Relaxed structures from a DFT study of interstitial H in a stack of amorphous SiO2 between Mo(110) electrodes with 1.8 more O per nm²

They can include metastable forms and reference structures, such as a clean host or a free molecule. Learned potentials proposed many of the starting structures, and made any amorphous part.

A periodic cell (HMo80O88Si42), relaxed in r2SCAN:
211
Lattice="10.3305 0 0 -0.961 10.8722 0 0.6395 -0.0669 28.3016" pbc="T T T"
Mo 8.199 0.415 0.048
Mo 0.253 2.487 0.017
Mo 8.011 3.08 0.038
Mo 5.297 3.778 0.034
Mo 2.781 4.284 0.013
Mo 5.08 6.416 0.009
Mo 2.43 7.184 0.047
Mo -0.269 7.746 -0.001
Mo 2.966 1.705 0.099
Mo 7.701 5.797 0.145
Mo 7.337 8.51 0.102
Mo 2.084 9.814 0.071
Mo -0.436 10.728 0.054
Mo 3.427 10.854 2.147
Mo 9.377 1.371 2.202
Mo 6.74 2.076 2.181
Mo 4.145 2.728 2.223
Mo 1.454 3.428 2.214
Mo 9.152 4.097 2.225
Mo 6.511 4.783 2.201
Mo 3.869 5.462 2.176
Mo 1.21 6.138 2.225
Mo 8.92 6.806 2.202
Mo 6.223 7.511 2.179
Mo 3.63 8.163 2.207
Mo 0.98 8.875 2.181
Mo 8.685 9.519 2.167
Mo 6.016 10.247 2.176
Mo 1.692 0.725 2.262
Mo 8.233 0.32 4.4
Mo 5.501 1.015 4.411
Mo 2.891 1.704 4.442
Mo 7.988 3.122 4.419
Mo 2.665 4.43 4.442
Mo 7.705 5.807 4.437
Mo 5.053 6.468 4.431
Mo 2.428 7.158 4.43
Mo -0.218 7.834 4.435
Mo 7.469 8.511 4.417
Mo 4.83 9.183 4.416
Mo 2.179 9.869 4.441
Mo -0.46 10.56 4.441
Mo 0.249 2.423 4.47
Mo 5.298 3.759 4.462
Mo 0.029 5.135 4.471
H 7.113 1.619 5.066
Mo 4.371 0.02 6.625
Mo 6.276 7.512 6.62
Mo 1.006 8.868 6.638
Mo 1.681 0.727 6.697
Mo 9.396 1.39 6.745
Mo 4.085 2.742 6.704
Mo 1.455 3.421 6.686
Mo 9.135 4.12 6.714
Mo 6.505 4.765 6.657
Mo 3.836 5.474 6.676
Mo 1.217 6.129 6.717
Mo 8.895 6.848 6.67
Mo 3.625 8.15 6.674
Mo 8.683 9.551 6.693
Mo 6.031 10.18 6.67
Mo 6.728 2.084 6.808
Mo 5.577 0.978 8.811
Mo 2.958 1.619 8.785
Mo -0.03 5.079 8.82
Mo 7.691 5.908 8.79
Mo 5.141 6.451 8.752
Mo -0.256 7.879 8.849
Mo 4.835 9.259 8.769
Mo 2.179 9.886 8.759
Mo 8.254 0.42 8.866
Mo 0.173 2.532 8.946
Mo 7.831 3.093 8.942
Mo 2.489 7.262 8.944
Mo -0.413 10.392 8.909
Mo 5.217 3.912 8.956
Mo 2.59 4.337 8.966
Mo 7.365 8.569 8.964
O 1.85 2.702 10.046
O 9.341 6.278 10.317
O 9.831 0.707 10.39
O 4.104 6.937 10.53
O 6.418 3.178 10.608
Si 1.185 8.753 10.822
Si 4.248 5.328 10.925
O 7.057 8.427 10.886
O 2.671 4.995 11.356
Si 9.788 6.53 11.896
O 0.666 7.614 11.897
O 1.727 9.881 11.883
Si 9.773 0.604 12.034
Si 6.502 3.925 12.062
O 5.264 4.97 12.192
O 8.086 4.429 12.276
O 0.218 5.171 12.437
Si 7.599 8.577 12.388
O 8.365 10.009 12.503
O 8.86 1.816 12.578
O 0.881 0.847 12.663
Si 1.765 4.715 12.67
O 8.569 7.279 12.693
O 4.031 9.913 13.03
O 1.945 3.167 13.078
Si 8.341 3.145 13.331
Si 2.44 10.124 13.298
O 6.694 2.923 13.366
O 6.396 8.676 13.474
Si 1.755 1.689 13.702
O 3.09 0.774 13.841
O 2.378 5.586 13.87
Si 5.116 9.399 14.126
O 1.974 9.053 14.446
O 9.229 3.47 14.643
O 5.47 10.746 14.96
O 1.002 1.923 15.133
O 4.381 8.323 15.091
O 5.333 2.369 15.513
Si 2.377 5.34 15.465
Si 2.85 8.336 15.624
Si 0.099 3.148 15.734
O 3.747 4.553 15.83
O 1.062 4.461 15.907
Si 6.238 1.091 15.977
O 2.344 6.851 16.053
O 7.731 1.578 16.338
Si 4.905 3.625 16.448
O 6.273 4.445 16.845
O 2.774 9.268 16.941
O 9.803 2.704 17.182
O 5.56 0.627 17.377
O 5.236 6.787 17.369
Si 8.688 1.58 17.634
O 0.343 9.81 17.708
O 9.357 0.129 17.838
O 4.307 2.988 17.815
Si 6.397 5.699 17.865
O 7.947 6.161 18.084
Si 1.895 9.996 18.064
O 3.142 0.705 18.256
Si 4.546 1.481 18.328
Si 9.381 10.029 18.646
Si 4.464 6.64 18.827
O 8.715 8.568 18.846
O 2.899 6.194 18.91
O 7.826 1.803 19.014
O 0.186 6.599 19.088
Si 8.919 6.988 19.128
O 5.577 5.497 19.304
O 2.229 9.333 19.478
O 4.699 8.037 19.561
O 5.256 1.536 19.778
Si 1.583 6.273 19.897
Si 6.794 1.117 20.091
O 5.87 10.361 20.122
O 9.817 10.712 20.061
O 8.37 6.701 20.615
O 1.383 4.875 20.689
Si 5.198 9.017 20.729
O 1.953 7.36 21.045
Si 2.314 8.94 21.028
O 7.15 1.641 21.568
O 6.352 8.271 21.574
O 3.817 9.286 21.574
Si -0.207 10.528 21.65
Si 7.402 7.057 21.843
O 1.168 9.702 21.86
Si 1.258 4.346 22.207
O 8.791 9.791 22.217
O 6.585 5.748 22.26
O 10.262 3.41 22.353
O 0.989 1.022 22.479
O 2.511 3.363 22.61
Si 7.425 1.546 23.139
O 8.286 7.466 23.139
O 4.884 4.186 23.225
Si 10.362 2.061 23.269
O 1.239 5.582 23.262
O 8.979 1.241 23.43
Si 5.776 5.463 23.611
Si 8.44 9.005 23.589
O 7.219 2.997 23.783
Si 3.558 3.525 23.831
O 6.488 0.469 23.901
O 4.843 6.693 24.05
O 7.11 9.391 24.436
O 9.769 9.223 24.499
O 3.982 2.244 24.731
O 0.504 2.551 24.748
O 4.391 9.099 24.73
Si 1.761 5.652 24.817
O 2.948 4.558 24.912
O 6.766 5.205 24.892
Si 5.694 10.07 24.898
O 2.453 7.135 25.047
Si 4.045 7.565 25.144
Si 7.228 3.696 25.22
O 0.458 5.086 25.677
O 8.657 3.54 25.975
Si 10.375 3.466 26.055
Si 9.861 9.278 26.089
O 6.089 2.985 26.16
Si 4.478 2.361 26.309
O 5.736 10.463 26.479
O 4.607 7.39 26.694
O 9.239 7.91 26.739
O 9.107 10.576 26.724
O 1.015 9.364 26.808
O 2.436 5.561 27.214
Mo 5.468 9.075 28.143
Mo 6.163 0.846 28.225
Mo 0.734 5.123 28.272

A periodic cell (HMo80O88Si42), relaxed in r2SCAN:
211
Lattice="10.3305 0 0 -0.961 10.8722 0 0.6395 -0.0669 28.3016" pbc="T T T"
Mo 0.25 2.492 0.019
Mo 8.011 3.09 0.042
Mo 5.295 3.79 0.033
Mo 2.781 4.291 0.017
Mo 5.083 6.42 0.009
Mo 2.424 7.194 0.044
Mo -0.267 7.757 0.008
Mo 8.198 0.422 0.057
Mo 2.965 1.71 0.1
Mo 7.707 5.807 0.147
Mo 7.337 8.522 0.103
Mo 2.083 9.824 0.07
Mo -0.439 10.735 0.055
Mo 3.428 10.86 2.149
Mo 9.375 1.376 2.206
Mo 6.74 2.081 2.183
Mo 4.145 2.733 2.225
Mo 1.456 3.435 2.213
Mo 9.153 4.101 2.228
Mo 6.513 4.791 2.203
Mo 3.864 5.476 2.171
Mo 1.207 6.146 2.226
Mo 8.917 6.815 2.206
Mo 6.224 7.519 2.18
Mo 3.629 8.171 2.205
Mo 0.978 8.882 2.183
Mo 8.68 9.532 2.177
Mo 6.019 10.256 2.181
Mo 1.694 0.731 2.266
Mo 8.201 0.366 4.433
Mo 5.529 0.986 4.412
Mo 2.899 1.708 4.446
Mo 8.015 3.099 4.418
Mo 5.261 3.808 4.434
Mo 2.656 4.441 4.445
Mo 7.705 5.81 4.441
Mo 5.051 6.483 4.435
Mo 2.424 7.166 4.431
Mo -0.22 7.842 4.44
Mo 7.464 8.528 4.419
Mo 4.83 9.185 4.417
Mo 2.178 9.874 4.443
Mo -0.469 10.572 4.441
Mo 0.258 2.428 4.472
Mo 0.028 5.14 4.472
H 6.39 2.496 5.054
Mo 4.372 0.019 6.63
Mo 6.277 7.521 6.62
Mo 1.006 8.873 6.638
Mo 1.68 0.729 6.699
Mo 9.392 1.392 6.734
Mo 4.079 2.742 6.718
Mo 1.455 3.425 6.688
Mo 9.138 4.12 6.715
Mo 6.511 4.774 6.671
Mo 3.837 5.481 6.678
Mo 1.215 6.133 6.717
Mo 8.896 6.855 6.671
Mo 3.627 8.157 6.676
Mo 8.683 9.557 6.699
Mo 6.034 10.195 6.662
Mo 6.751 2.052 6.802
Mo 5.588 0.98 8.82
Mo 2.959 1.626 8.789
Mo -0.03 5.084 8.82
Mo 7.691 5.915 8.787
Mo 5.138 6.455 8.755
Mo 4.841 9.262 8.771
Mo 2.185 9.893 8.766
Mo 8.254 0.42 8.872
Mo 0.171 2.531 8.942
Mo 7.841 3.086 8.941
Mo 2.488 7.269 8.945
Mo -0.247 7.877 8.853
Mo -0.409 10.392 8.909
Mo 5.219 3.912 8.954
Mo 2.589 4.344 8.965
Mo 7.36 8.571 8.963
O 1.847 2.707 10.046
O 9.343 6.279 10.319
O 9.829 0.69 10.393
O 4.108 6.937 10.537
O 6.413 3.161 10.601
Si 1.187 8.736 10.823
Si 4.254 5.327 10.925
O 7.068 8.427 10.889
O 2.675 4.992 11.352
Si 9.789 6.524 11.899
O 0.661 7.615 11.913
O 1.739 9.874 11.87
Si 9.779 0.588 12.037
Si 6.504 3.907 12.055
O 5.27 4.958 12.189
O 8.09 4.406 12.265
O 0.221 5.164 12.431
Si 7.605 8.567 12.392
O 8.385 9.99 12.513
O 8.86 1.792 12.584
O 0.889 0.841 12.656
Si 1.769 4.71 12.665
O 8.564 7.261 12.699
O 4.038 9.908 13.024
O 1.95 3.161 13.07
Si 8.342 3.128 13.327
Si 2.447 10.12 13.288
O 6.695 2.907 13.361
O 6.401 8.673 13.477
Si 1.762 1.684 13.695
O 3.099 0.771 13.831
O 2.382 5.581 13.865
Si 5.119 9.397 14.125
O 1.978 9.051 14.436
O 9.232 3.46 14.635
O 5.47 10.745 14.958
O 1.01 1.919 15.126
O 4.382 8.322 15.089
O 5.332 2.369 15.512
Si 2.377 5.338 15.46
Si 2.849 8.335 15.618
Si 0.103 3.142 15.727
O 3.747 4.553 15.831
O 1.062 4.458 15.9
Si 6.237 1.09 15.975
O 2.342 6.85 16.046
O 7.73 1.579 16.336
Si 4.905 3.624 16.449
O 6.273 4.445 16.846
O 2.769 9.27 16.933
O 9.807 2.697 17.176
O 5.56 0.626 17.375
O 5.237 6.787 17.37
Si 8.688 1.579 17.63
O 0.341 9.814 17.707
O 9.352 0.125 17.836
O 4.307 2.987 17.815
Si 6.397 5.698 17.866
O 7.947 6.16 18.086
Si 1.894 9.995 18.061
O 3.144 0.703 18.259
Si 4.548 1.48 18.328
Si 9.379 10.029 18.645
Si 4.465 6.641 18.828
O 8.715 8.568 18.846
O 2.899 6.197 18.911
O 7.828 1.806 19.011
O 0.186 6.6 19.092
Si 8.919 6.988 19.13
O 5.576 5.497 19.305
O 2.227 9.326 19.472
O 4.703 8.038 19.562
O 5.26 1.538 19.777
Si 1.584 6.276 19.9
Si 6.797 1.119 20.09
O 5.873 10.363 20.12
O 9.813 10.714 20.061
O 8.368 6.703 20.617
O 1.384 4.878 20.693
Si 5.2 9.021 20.729
O 1.954 7.362 21.049
Si 2.314 8.942 21.026
O 7.154 1.643 21.566
O 6.352 8.275 21.577
O 3.817 9.292 21.57
Si -0.208 10.531 21.649
Si 7.401 7.06 21.845
O 1.169 9.707 21.856
Si 1.258 4.349 22.211
O 8.793 9.793 22.22
O 6.583 5.752 22.263
O 10.261 3.413 22.355
O 0.988 1.025 22.478
O 2.512 3.366 22.613
Si 7.426 1.546 23.138
O 8.286 7.468 23.141
O 4.885 4.189 23.23
Si 10.362 2.064 23.27
O 1.238 5.584 23.268
O 8.98 1.243 23.432
Si 5.777 5.465 23.616
Si 8.44 9.008 23.591
O 7.217 2.996 23.785
Si 3.558 3.526 23.834
O 6.488 0.469 23.897
O 4.845 6.693 24.06
O 7.11 9.393 24.439
O 9.769 9.223 24.503
O 3.982 2.244 24.732
O 0.506 2.553 24.748
O 4.39 9.101 24.731
Si 1.761 5.653 24.823
O 2.947 4.559 24.916
O 6.771 5.205 24.894
Si 5.693 10.073 24.899
O 2.453 7.138 25.05
Si 4.045 7.569 25.148
Si 7.228 3.694 25.222
O 0.457 5.086 25.682
O 8.657 3.535 25.976
Si 10.376 3.464 26.058
Si 9.858 9.278 26.093
O 6.087 2.987 26.163
Si 4.477 2.36 26.31
O 5.733 10.471 26.479
O 4.604 7.396 26.7
O 9.24 7.909 26.745
O 9.1 10.573 26.729
O 1.013 9.37 26.81
O 2.436 5.566 27.214
Mo 5.471 9.085 28.147
Mo 6.167 0.853 28.229
Mo 0.735 5.127 28.272

A periodic cell (HMo80O88Si42), relaxed in r2SCAN:
211
Lattice="10.3305 0 0 -0.961 10.8722 0 0.6395 -0.0669 28.3016" pbc="T T T"
Mo 0.249 2.489 0.013
Mo 8.007 3.079 0.036
Mo 5.298 3.777 0.033
Mo 2.779 4.284 0.014
Mo 5.079 6.418 0.005
Mo 2.426 7.186 0.048
Mo -0.265 7.749 0
Mo 8.194 0.427 0.051
Mo 2.964 1.707 0.098
Mo 7.701 5.801 0.144
Mo 7.339 8.508 0.093
Mo 2.085 9.819 0.078
Mo -0.435 10.725 0.051
Mo 9.373 1.371 2.196
Mo 6.736 2.079 2.19
Mo 4.145 2.728 2.224
Mo 1.451 3.428 2.21
Mo 9.152 4.099 2.224
Mo 6.508 4.787 2.198
Mo 3.866 5.462 2.173
Mo 1.206 6.141 2.224
Mo 8.918 6.809 2.201
Mo 6.22 7.513 2.174
Mo 3.626 8.164 2.203
Mo 0.977 8.878 2.184
Mo 8.683 9.52 2.162
Mo 6.008 10.246 2.167
Mo 3.428 10.859 2.15
Mo 1.691 0.726 2.261
Mo 8.196 0.318 4.373
Mo 5.541 1.036 4.428
Mo 2.898 1.705 4.441
Mo 7.955 3.124 4.398
Mo 2.661 4.432 4.44
Mo 7.703 5.808 4.435
Mo 5.049 6.472 4.428
Mo 2.424 7.158 4.428
Mo -0.22 7.839 4.432
Mo 7.462 8.515 4.413
Mo 4.823 9.186 4.412
Mo 2.185 9.874 4.437
Mo -0.467 10.568 4.443
Mo 0.257 2.425 4.464
Mo 5.3 3.754 4.459
Mo 0.026 5.136 4.471
H 8.071 1.7 5.584
Mo 4.368 0.017 6.617
Mo 6.272 7.511 6.615
Mo 1.002 8.865 6.635
Mo 1.693 0.725 6.695
Mo 4.077 2.748 6.7
Mo 1.454 3.422 6.688
Mo 9.135 4.13 6.723
Mo 6.498 4.764 6.655
Mo 3.835 5.473 6.671
Mo 1.216 6.131 6.715
Mo 8.89 6.851 6.669
Mo 3.626 8.155 6.673
Mo 8.679 9.549 6.691
Mo 6.031 10.184 6.676
Mo 9.427 1.382 6.787
Mo 6.686 2.075 6.759
Mo 5.561 0.993 8.789
Mo 2.96 1.618 8.789
Mo -0.033 5.083 8.824
Mo 7.687 5.917 8.788
Mo 5.138 6.456 8.752
Mo -0.255 7.883 8.847
Mo 4.834 9.251 8.767
Mo 2.178 9.885 8.758
Mo 8.245 0.442 8.87
Mo 7.831 3.082 8.923
Mo 2.483 7.258 8.937
Mo -0.41 10.389 8.914
Mo 0.178 2.545 8.962
Mo 5.222 3.909 8.955
Mo 2.592 4.339 8.968
Mo 7.36 8.563 8.97
O 1.857 2.701 10.055
O 9.335 6.279 10.318
O 9.824 0.691 10.396
O 4.099 6.944 10.529
O 6.443 3.21 10.603
Si 1.186 8.76 10.822
Si 4.255 5.337 10.926
O 7.071 8.449 10.893
O 2.68 4.993 11.357
Si 9.791 6.53 11.894
O 0.67 7.613 11.889
O 1.733 9.877 11.89
Si 9.776 0.607 12.041
Si 6.516 3.943 12.062
O 5.274 4.984 12.193
O 8.097 4.448 12.291
O 0.225 5.173 12.432
Si 7.607 8.583 12.399
O 8.367 10.017 12.53
O 8.875 1.828 12.583
O 0.891 0.848 12.656
Si 1.771 4.715 12.67
O 8.577 7.284 12.697
O 4.035 9.911 13.038
O 1.95 3.168 13.083
Si 8.349 3.155 13.335
Si 2.445 10.122 13.305
O 6.702 2.931 13.361
O 6.399 8.668 13.479
Si 1.759 1.688 13.702
O 3.093 0.772 13.848
O 2.381 5.588 13.87
Si 5.12 9.395 14.131
O 1.979 9.051 14.452
O 9.232 3.476 14.651
O 5.48 10.742 14.964
O 1 1.919 15.131
O 4.386 8.321 15.097
O 5.342 2.366 15.51
Si 2.384 5.337 15.464
Si 2.854 8.332 15.629
Si 0.104 3.146 15.737
O 3.756 4.552 15.823
O 1.072 4.455 15.909
Si 6.246 1.089 15.978
O 2.35 6.847 16.056
O 7.738 1.577 16.341
Si 4.911 3.621 16.445
O 6.278 4.441 16.848
O 2.779 9.262 16.947
O 9.81 2.7 17.186
O 5.564 0.625 17.376
O 5.239 6.783 17.371
Si 8.693 1.578 17.637
O 0.345 9.807 17.709
O 9.36 0.126 17.841
O 4.306 2.985 17.809
Si 6.4 5.695 17.867
O 7.949 6.159 18.087
Si 1.897 9.992 18.067
O 3.145 0.701 18.257
Si 4.548 1.479 18.326
Si 9.383 10.026 18.649
Si 4.466 6.637 18.828
O 8.716 8.566 18.849
O 2.901 6.19 18.912
O 7.829 1.802 19.016
O 0.188 6.599 19.092
Si 8.921 6.986 19.131
O 5.579 5.495 19.306
O 2.226 9.33 19.482
O 4.7 8.035 19.561
O 5.258 1.539 19.776
Si 1.586 6.271 19.899
Si 6.794 1.117 20.091
O 5.867 10.361 20.122
O 9.822 10.709 20.064
O 8.371 6.697 20.618
O 1.384 4.871 20.689
Si 5.198 9.016 20.729
O 1.957 7.355 21.049
Si 2.314 8.935 21.032
O 7.147 1.641 21.567
O 6.352 8.27 21.572
O 3.817 9.284 21.576
Si -0.207 10.523 21.653
Si 7.399 7.055 21.843
O 1.167 9.695 21.866
Si 1.256 4.341 22.206
O 8.789 9.786 22.216
O 6.577 5.748 22.257
O 10.26 3.403 22.35
O 0.988 1.016 22.483
O 2.51 3.36 22.61
Si 7.422 1.544 23.138
O 8.28 7.463 23.142
O 4.883 4.183 23.228
Si 10.359 2.057 23.269
O 1.233 5.576 23.262
O 8.976 1.236 23.428
Si 5.772 5.463 23.611
Si 8.434 9.003 23.588
O 7.219 2.996 23.782
Si 3.554 3.523 23.831
O 6.483 0.47 23.9
O 4.838 6.689 24.052
O 7.102 9.39 24.433
O 9.761 9.222 24.5
O 3.976 2.241 24.731
O 0.499 2.549 24.747
O 4.384 9.098 24.724
Si 1.756 5.649 24.816
O 2.943 4.556 24.911
O 6.768 5.207 24.888
Si 5.686 10.069 24.895
O 2.447 7.133 25.045
Si 4.038 7.565 25.143
Si 7.225 3.697 25.218
O 0.454 5.083 25.678
O 8.653 3.538 25.975
Si 10.371 3.463 26.056
Si 9.857 9.267 26.089
O 6.082 2.99 26.155
Si 4.474 2.364 26.308
O 5.726 10.461 26.476
O 4.599 7.393 26.694
O 9.246 7.892 26.736
O 9.09 10.552 26.736
O 1.012 9.364 26.803
O 2.434 5.562 27.214
Mo 5.468 9.076 28.14
Mo 6.161 0.847 28.223
Mo 0.733 5.12 28.271

A periodic cell (HMo80O88Si42), relaxed in r2SCAN:
211
Lattice="10.3305 0 0 -0.961 10.8722 0 0.6395 -0.0669 28.3016" pbc="T T T"
Mo 0.245 2.492 0.02
Mo 8.004 3.085 0.041
Mo 5.299 3.78 0.03
Mo 2.779 4.283 0.012
Mo 5.075 6.416 0.008
Mo -0.275 7.746 0
Mo 8.187 0.425 0.053
Mo 2.962 1.713 0.091
Mo 7.698 5.797 0.144
Mo 2.421 7.187 0.051
Mo 7.32 8.516 0.097
Mo 2.081 9.82 0.079
Mo -0.436 10.73 0.054
Mo 3.429 10.854 2.144
Mo 1.685 0.728 2.25
Mo 9.367 1.374 2.202
Mo 6.737 2.079 2.198
Mo 4.148 2.726 2.217
Mo 1.45 3.434 2.208
Mo 9.142 4.098 2.231
Mo 6.506 4.785 2.205
Mo 3.865 5.463 2.173
Mo 1.204 6.141 2.226
Mo 8.912 6.806 2.201
Mo 6.218 7.512 2.179
Mo 3.625 8.165 2.206
Mo 0.974 8.875 2.177
Mo 8.673 9.521 2.162
Mo 6.012 10.252 2.186
Mo 8.183 0.37 4.426
Mo 5.558 1.037 4.435
Mo 2.958 1.715 4.416
Mo 7.944 3.082 4.442
Mo 2.662 4.436 4.44
Mo 7.698 5.799 4.439
Mo 5.047 6.471 4.433
Mo 2.421 7.157 4.427
Mo -0.225 7.832 4.436
Mo 7.454 8.518 4.415
Mo 4.825 9.188 4.413
Mo 2.19 9.862 4.441
Mo -0.503 10.51 4.411
Mo 0.201 2.478 4.454
Mo 5.306 3.756 4.456
Mo 0.015 5.143 4.473
H 1.32 1.138 5.034
Mo 4.375 0.02 6.622
Mo 6.271 7.51 6.614
Mo 1 8.863 6.639
Mo 9.371 1.386 6.739
Mo 6.732 2.061 6.704
Mo 4.084 2.744 6.707
Mo 1.454 3.434 6.696
Mo 9.123 4.12 6.713
Mo 6.494 4.757 6.657
Mo 3.834 5.473 6.669
Mo 1.213 6.131 6.715
Mo 8.886 6.848 6.673
Mo 3.623 8.155 6.679
Mo 8.672 9.55 6.704
Mo 6.036 10.193 6.656
Mo 1.689 0.717 6.778
Mo 5.139 6.458 8.75
Mo 5.583 0.984 8.768
Mo 2.962 1.617 8.81
Mo -0.036 5.078 8.821
Mo 7.69 5.916 8.791
Mo -0.249 7.871 8.85
Mo 4.835 9.256 8.769
Mo 2.184 9.88 8.774
Mo 8.235 0.453 8.862
Mo 0.168 2.541 8.944
Mo 7.837 3.076 8.912
Mo 5.224 3.906 8.946
Mo 2.487 7.261 8.941
Mo -0.42 10.381 8.928
Mo 2.591 4.347 8.963
Mo 7.354 8.563 8.961
O 1.848 2.716 10.05
O 9.337 6.272 10.319
O 9.801 0.674 10.401
O 4.109 6.941 10.53
O 6.441 3.195 10.593
Si 1.184 8.754 10.828
Si 4.259 5.332 10.921
O 7.094 8.478 10.891
O 2.684 4.997 11.356
Si 9.79 6.52 11.897
O 0.665 7.607 11.893
O 1.725 9.871 11.9
Si 9.78 0.599 12.046
Si 6.519 3.93 12.051
O 5.281 4.976 12.183
O 8.103 4.427 12.277
O 0.23 5.165 12.433
Si 7.62 8.585 12.402
O 0.904 0.88 12.622
O 8.864 1.804 12.6
O 8.405 10.004 12.554
Si 1.78 4.721 12.671
O 8.572 7.271 12.696
O 4.034 9.91 13.038
O 1.978 3.178 13.094
Si 8.344 3.143 13.334
Si 2.444 10.119 13.31
O 6.697 2.926 13.355
O 6.403 8.676 13.473
Si 1.764 1.694 13.695
O 3.089 0.768 13.851
O 2.383 5.604 13.868
Si 5.123 9.397 14.129
O 1.982 9.048 14.459
O 9.227 3.477 14.648
O 5.483 10.744 14.96
O 0.99 1.917 15.117
O 4.393 8.322 15.097
O 5.346 2.367 15.508
Si 2.386 5.339 15.461
Si 2.862 8.331 15.633
Si 0.102 3.147 15.729
O 3.758 4.55 15.816
O 1.073 4.455 15.898
Si 6.249 1.09 15.976
O 2.358 6.846 16.062
O 7.741 1.577 16.339
Si 4.913 3.623 16.441
O 6.279 4.444 16.844
O 2.787 9.26 16.952
O 9.813 2.703 17.181
O 5.567 0.628 17.375
O 5.24 6.785 17.371
Si 8.698 1.58 17.634
O 0.352 9.809 17.708
O 9.367 0.128 17.839
O 4.308 2.987 17.805
Si 6.401 5.697 17.865
O 7.951 6.161 18.085
Si 1.903 9.993 18.069
O 3.151 0.702 18.258
Si 4.553 1.483 18.324
Si 9.389 10.027 18.647
Si 4.468 6.637 18.829
O 8.721 8.568 18.845
O 2.903 6.19 18.913
O 7.835 1.803 19.013
O 0.189 6.599 19.092
Si 8.923 6.988 19.129
O 5.581 5.494 19.304
O 2.229 9.333 19.485
O 4.702 8.033 19.565
O 5.264 1.547 19.773
Si 1.587 6.272 19.9
Si 6.798 1.119 20.088
O 5.865 10.363 20.115
O 9.825 10.709 20.063
O 8.37 6.702 20.615
O 1.385 4.873 20.69
Si 5.199 9.02 20.728
O 1.959 7.356 21.049
Si 2.316 8.937 21.034
O 7.154 1.639 21.566
O 6.356 8.279 21.573
O 3.82 9.287 21.576
Si -0.204 10.524 21.653
Si 7.401 7.061 21.841
O 1.169 9.696 21.868
Si 1.26 4.343 22.207
O 8.791 9.79 22.216
O 6.574 5.756 22.253
O 10.265 3.405 22.353
O 0.991 1.018 22.483
O 2.516 3.363 22.61
Si 7.427 1.546 23.138
O 8.282 7.466 23.14
O 4.888 4.187 23.234
Si 10.363 2.058 23.27
O 1.239 5.578 23.263
O 8.98 1.237 23.431
Si 5.778 5.468 23.611
Si 8.433 9.006 23.588
O 7.225 2.999 23.779
Si 3.559 3.524 23.833
O 6.484 0.474 23.9
O 4.843 6.692 24.06
O 7.101 9.392 24.432
O 9.758 9.226 24.503
O 3.981 2.238 24.726
O 0.503 2.549 24.749
O 4.382 9.101 24.723
Si 1.759 5.649 24.818
O 2.946 4.554 24.915
O 6.783 5.214 24.881
Si 5.685 10.072 24.895
O 2.449 7.133 25.048
Si 4.039 7.569 25.145
Si 7.231 3.701 25.213
O 0.455 5.083 25.677
O 8.655 3.537 25.976
O 6.079 3.005 26.148
Si 10.373 3.464 26.056
Si 9.848 9.277 26.093
Si 4.483 2.354 26.302
O 5.722 10.464 26.476
O 4.598 7.402 26.698
O 9.23 7.907 26.743
O 9.089 10.57 26.733
O 1.003 9.366 26.807
O 2.431 5.561 27.217
Mo 5.48 9.073 28.137
Mo 6.162 0.847 28.232
Mo 0.727 5.127 28.272
